Relaxed surfaces of CuPt (R-3m)

Miller indices refer to the conventional cell with roughly a = 2.7 Å, c = 12.9 Å. A slab's termination, or an adsorbate's site, needn't be the most stable one. Unless it was free, the lattice is the bulk crystal's, which may come from another functional.

A (0001) slab (2 Cu and 2 Pt atoms), relaxed in RPBE with the first 2 atoms held:
4
Lattice="2.7584 0 0 -1.3792 2.3888 0 0 0 20.7477" pbc="T T F"
Cu 0 0 5.882
Pt 1.379 0.796 8.036
Cu 0 1.593 10.218
Pt 0 0 12.36

A (0001) slab with CO added as an adsorbate (1 C, 8 Cu, 1 O and 8 Pt atoms), relaxed in RPBE with the first 8 atoms held:
18
Lattice="5.5168 0 0 -2.7584 4.7777 0 0 0 20.7477" pbc="T T F"
Cu 0 0 5.882
Cu 2.758 0 5.882
Cu -1.379 2.389 5.882
Cu 1.379 2.389 5.882
Pt 1.379 0.796 8.036
Pt 4.138 0.796 8.036
Pt 0 3.185 8.036
Pt 2.758 3.185 8.036
Cu -0.015 1.583 10.221
Cu 2.773 1.584 10.221
Cu -1.378 3.982 10.242
Cu 1.379 3.997 10.221
Pt 1.378 2.387 12.317
Pt 2.786 0.014 12.447
Pt 5.491 0.013 12.446
Pt 4.138 2.36 12.446
C -1.377 3.981 13.802
O -1.38 3.98 14.991

A (0001) slab with CO added as an adsorbate (1 C, 8 Cu, 1 O and 8 Pt atoms), relaxed in RPBE with the first 8 atoms held:
18
Lattice="5.5168 0 0 -2.7584 4.7777 0 0 0 20.7477" pbc="T T F"
Cu 0 0 5.882
Cu 2.758 0 5.882
Cu -1.379 2.389 5.882
Cu 1.379 2.389 5.882
Pt 1.379 0.796 8.036
Pt 4.138 0.796 8.036
Pt 0 3.185 8.036
Pt 2.758 3.185 8.036
Cu 0.01 1.587 10.228
Cu 2.75 1.587 10.228
Cu -1.379 3.991 10.228
Cu 1.38 3.981 10.225
Pt -1.378 2.388 12.331
Pt 1.381 2.422 12.451
Pt 0.028 4.762 12.451
Pt 2.733 4.761 12.452
C 1.38 0.796 13.812
O 1.381 0.797 15.001

A (0001) slab with CO added as an adsorbate (1 C, 8 Cu, 1 O and 8 Pt atoms), relaxed in RPBE with the first 8 atoms held:
18
Lattice="5.5168 0 0 -2.7584 4.7777 0 0 0 20.7477" pbc="T T F"
Cu 0 0 5.882
Cu 2.758 0 5.882
Cu -1.379 2.389 5.882
Cu 1.379 2.389 5.882
Pt 1.379 0.796 8.036
Pt 4.138 0.796 8.036
Pt 0 3.185 8.036
Pt 2.758 3.185 8.036
Cu -0.031 1.575 10.227
Cu 2.768 1.596 10.219
Cu -1.398 3.971 10.236
Cu 1.387 3.988 10.219
Pt 2.761 0.002 12.345
Pt 1.327 2.359 12.332
Pt 5.479 0.005 12.497
Pt 4.123 2.354 12.497
C -2.06 3.589 13.966
O -2.044 3.598 15.143

A (0001) slab with CO added as an adsorbate (1 C, 8 Cu, 1 O and 8 Pt atoms), relaxed in RPBE with the first 8 atoms held:
18
Lattice="5.5168 0 0 -2.7584 4.7777 0 0 0 20.7477" pbc="T T F"
Cu 0 0 5.882
Cu 2.758 0 5.882
Cu -1.379 2.389 5.882
Cu 1.379 2.389 5.882
Pt 1.379 0.796 8.036
Pt 4.138 0.796 8.036
Pt 0 3.185 8.036
Pt 2.758 3.185 8.036
Cu 0 1.539 10.236
Cu 2.759 1.593 10.201
Cu -1.425 4.008 10.236
Cu 1.426 4.008 10.236
Pt 2.759 0.001 12.34
Pt 1.381 2.388 12.34
Pt 4.136 2.388 12.341
Pt 0 0.001 12.568
C 0.001 0 14.459
O 0.002 0.002 15.613

A (0001) slab with CO2H added as an adsorbate (1 C, 8 Cu, 1 H, 2 O and 8 Pt atoms), relaxed in RPBE with the first 8 atoms held:
20
Lattice="5.5168 0 0 -2.7584 4.7777 0 0 0 20.7477" pbc="T T F"
Pt 0 0 5.894
Pt 2.758 0 5.894
Pt -1.379 2.389 5.894
Pt 1.379 2.389 5.894
Cu 0 1.593 8.036
Cu 2.758 1.593 8.036
Cu -1.379 3.981 8.036
Cu 1.379 3.981 8.036
Pt 1.375 0.789 10.209
Pt 4.145 0.795 10.247
Pt -0.008 3.186 10.221
Pt 2.757 3.181 10.214
Cu 2.76 0.024 12.346
Cu 1.35 2.37 12.325
Cu 4.138 2.335 12.426
Cu 5.498 0.015 12.455
C -2.326 4.129 14.236
O -1.7 3.039 14.358
H -0.361 0.781 15.203
O -2.638 4.733 15.403

A (0001) slab with CO2H added as an adsorbate (1 C, 8 Cu, 1 H, 2 O and 8 Pt atoms), relaxed in RPBE with the first 8 atoms held:
20
Lattice="5.5168 0 0 -2.7584 4.7777 0 0 0 20.7477" pbc="T T F"
Cu 0 0 5.882
Cu 2.758 0 5.882
Cu -1.379 2.389 5.882
Cu 1.379 2.389 5.882
Pt 1.379 0.796 8.036
Pt 4.138 0.796 8.036
Pt 0 3.185 8.036
Pt 2.758 3.185 8.036
Cu -0.005 1.592 10.206
Cu 2.767 1.557 10.224
Cu -1.354 4.001 10.233
Cu 1.35 4.001 10.23
Pt -1.378 2.397 12.348
Pt 1.381 2.393 12.331
Pt -0.001 0.007 12.35
Pt 2.759 0.007 12.586
C 2.677 0.162 14.649
H 0.879 3.28 14.78
O 2.133 1.11 15.164
O 0.488 3.963 15.367

A (0001) slab with CO2H added as an adsorbate (1 C, 8 Cu, 1 H, 2 O and 8 Pt atoms), relaxed in RPBE with the first 8 atoms held:
20
Lattice="5.5168 0 0 -2.7584 4.7777 0 0 0 20.7477" pbc="T T F"
Pt 0 0 5.894
Pt 2.758 0 5.894
Pt -1.379 2.389 5.894
Pt 1.379 2.389 5.894
Cu 0 1.593 8.036
Cu 2.758 1.593 8.036
Cu -1.379 3.981 8.036
Cu 1.379 3.981 8.036
Pt 1.379 0.8 10.167
Pt -0.013 3.189 10.219
Pt 2.771 3.189 10.219
Pt 4.138 0.776 10.3
Cu 1.379 2.435 12.282
Cu 0.117 0.033 12.441
Cu 2.641 0.033 12.441
Cu 4.138 2.214 12.44
C -1.379 4.305 14.082
O -1.379 3.055 14.298
H 1.379 1.218 14.969
O 1.379 0.274 15.216

A (01-12) slab with CO added as an adsorbate (1 C, 8 Cu, 1 O and 8 Pt atoms), relaxed in RPBE with the first 8 atoms held:
18
Lattice="2.7584 4.634 0 -2.7584 4.634 0 0 0 20.95" pbc="T T F"
Pt 0 1.505 5.885
Cu -1.379 3.794 5.866
Cu 1.379 3.794 5.866
Pt 0 6.139 5.885
Cu 0 2.992 8.101
Pt -1.379 5.301 8.113
Pt 1.379 5.301 8.113
Cu 0 7.626 8.101
Pt -0.027 4.496 10.343
Cu -1.379 6.837 10.323
Cu 1.379 6.824 10.342
Pt 0.027 9.13 10.343
Cu 0.013 1.498 12.485
Pt 1.379 3.797 12.525
Cu -0.013 6.132 12.485
Pt -1.379 3.797 12.732
C -1.379 3.614 14.584
O -1.379 3.523 15.739

A (01-12) slab with CO added as an adsorbate (1 C, 8 Cu, 1 O and 8 Pt atoms), relaxed in RPBE with the first 8 atoms held:
18
Lattice="2.7584 4.634 0 -2.7584 4.634 0 0 0 20.95" pbc="T T F"
Pt 0 1.505 5.885
Cu -1.379 3.794 5.866
Cu 1.379 3.794 5.866
Pt 0 6.139 5.885
Cu 0 2.992 8.101
Pt -1.379 5.301 8.113
Pt 1.379 5.301 8.113
Cu 0 7.626 8.101
Pt 0 4.514 10.32
Cu -1.392 6.824 10.339
Cu 1.391 6.824 10.339
Pt 0 9.118 10.371
Cu -0.001 1.364 12.542
Cu -0.001 6.064 12.5
Pt -1.384 3.684 12.656
Pt 1.383 3.685 12.656
C 0 3.524 14.142
O 0 3.482 15.321

A (01-12) slab with CO2H added as an adsorbate (1 C, 8 Cu, 1 H, 2 O and 8 Pt atoms), relaxed in RPBE with the first 8 atoms held:
20
Lattice="2.7584 4.634 0 -2.7584 4.634 0 0 0 20.95" pbc="T T F"
Pt 0 1.505 5.885
Cu -1.379 3.794 5.866
Cu 1.379 3.794 5.866
Pt 0 6.139 5.885
Cu 0 2.992 8.101
Pt -1.379 5.301 8.113
Pt 1.379 5.301 8.113
Cu 0 7.626 8.101
Pt -0.014 4.508 10.323
Cu -1.421 6.827 10.327
Cu 1.377 6.826 10.331
Pt -0.024 9.088 10.381
Cu -0.039 1.501 12.463
Cu -0.037 6.165 12.454
Pt -1.436 3.823 12.606
Pt 1.333 3.808 12.707
C 0.63 3.662 14.566
O -0.61 3.638 14.775
H -0.408 8.287 15.364
O 1.418 3.628 15.656

A (01-12) slab with CO2H added as an adsorbate (1 C, 8 Cu, 1 H, 2 O and 8 Pt atoms), relaxed in RPBE with the first 8 atoms held:
20
Lattice="2.7584 4.634 0 -2.7584 4.634 0 0 0 20.95" pbc="T T F"
Pt 0 1.505 5.885
Cu -1.379 3.794 5.866
Cu 1.379 3.794 5.866
Pt 0 6.139 5.885
Cu 0 2.992 8.101
Pt -1.379 5.301 8.113
Pt 1.379 5.301 8.113
Cu 0 7.626 8.101
Cu 1.376 6.806 10.332
Pt -0.006 9.117 10.334
Pt 0.032 4.484 10.358
Cu -1.36 6.804 10.361
Cu -0.033 1.391 12.493
Pt -1.369 3.695 12.513
Cu 0.029 5.981 12.643
Pt 1.391 3.659 12.699
C 1.691 3.007 14.574
O -0.444 6.582 14.784
H 0.761 4.488 15.347
O 1.245 3.691 15.643

A (01-12) slab with CO2H added as an adsorbate (1 C, 8 Cu, 1 H, 2 O and 8 Pt atoms), relaxed in RPBE with the first 8 atoms held:
20
Lattice="2.7584 4.634 0 -2.7584 4.634 0 0 0 20.95" pbc="T T F"
Pt 0 1.505 5.885
Cu -1.379 3.794 5.866
Cu 1.379 3.794 5.866
Pt 0 6.139 5.885
Cu 0 2.992 8.101
Pt -1.379 5.301 8.113
Pt 1.379 5.301 8.113
Cu 0 7.626 8.101
Pt 0.016 4.474 10.345
Cu 1.379 6.803 10.337
Pt -0.016 9.108 10.345
Cu -1.379 6.804 10.362
Cu -0.017 1.407 12.527
Pt -1.379 3.707 12.534
Cu 0.017 6.041 12.527
Pt 1.379 3.707 12.722
C 1.379 3.19 14.687
O -1.379 6.65 15.035
H 1.379 5.037 15.2
O 1.379 4.159 15.628
